Relaxed structures from a DFT study of these cases:
- a 2-atom Au cluster on Ir(111)
- a single Au adatom on Ir(111)
- a 3-atom Au cluster on Ir(111)
- a 4-atom Au cluster on Ir(111)
- a 5-atom Au cluster on Ir(111)
- a 6-atom Au cluster on Ir(111)

They can include metastable forms and reference structures, such as a clean host or a free molecule. Learned potentials proposed many of the starting structures, and made any amorphous part.

A slab (Au6Ir64), relaxed in PBEsol with the first 32 atoms held:
70
Lattice="10.834 0 0 5.417 9.3825 0 0 0 25.0764" pbc="T T F"
Ir 1.355 0.782 1.998
Ir 4.063 0.782 1.998
Ir 6.772 0.782 1.998
Ir 9.48 0.782 1.998
Ir 2.708 3.127 1.998
Ir 5.417 3.127 1.998
Ir 8.125 3.127 1.998
Ir 10.834 3.127 1.998
Ir 4.063 5.473 1.998
Ir 6.772 5.473 1.998
Ir 9.48 5.473 1.998
Ir 12.188 5.473 1.998
Ir 5.417 7.819 1.998
Ir 8.125 7.819 1.998
Ir 10.834 7.819 1.998
Ir 13.542 7.819 1.998
Ir 2.708 1.564 4.21
Ir 5.417 1.564 4.21
Ir 8.125 1.564 4.21
Ir 10.834 1.564 4.21
Ir 4.063 3.909 4.21
Ir 6.772 3.909 4.21
Ir 9.48 3.909 4.21
Ir 12.189 3.909 4.21
Ir 5.417 6.255 4.21
Ir 8.125 6.255 4.21
Ir 10.834 6.255 4.21
Ir 13.542 6.255 4.21
Ir 6.772 8.601 4.21
Ir 9.48 8.601 4.21
Ir 12.188 8.601 4.21
Ir 14.897 8.601 4.21
Ir 2.706 0.004 6.388
Ir 8.122 0.003 6.411
Ir 1.357 2.349 6.391
Ir 4.072 2.346 6.406
Ir 6.772 2.341 6.411
Ir 9.481 2.346 6.401
Ir 2.712 4.693 6.394
Ir 5.42 4.688 6.404
Ir 8.123 4.693 6.388
Ir 10.838 4.692 6.391
Ir 6.761 7.031 6.407
Ir 9.482 7.033 6.388
Ir 12.194 7.045 6.406
Ir 14.896 7.041 6.404
Ir 5.418 9.379 6.388
Ir 10.824 9.377 6.388
Ir 6.763 0.777 8.538
Ir 9.508 0.8 8.53
Ir 8.156 3.143 8.53
Ir 1.371 0.779 8.557
Ir 4.021 0.769 8.575
Ir 2.702 3.134 8.562
Ir 5.383 3.152 8.59
Ir 10.879 3.153 8.571
Ir 4.058 5.471 8.564
Ir 6.773 5.488 8.601
Ir 9.486 5.489 8.557
Ir 12.191 5.465 8.562
Ir 5.431 7.812 8.601
Ir 8.123 7.817 8.552
Ir 10.802 7.789 8.574
Ir 13.547 7.777 8.59
Au 5.306 1.529 10.79
Au 9.575 2.401 10.779
Au 6.983 3.749 10.821
Au 12.103 8.523 10.79
Au 14.863 8.864 10.821
Au 7.635 1.281 12.18
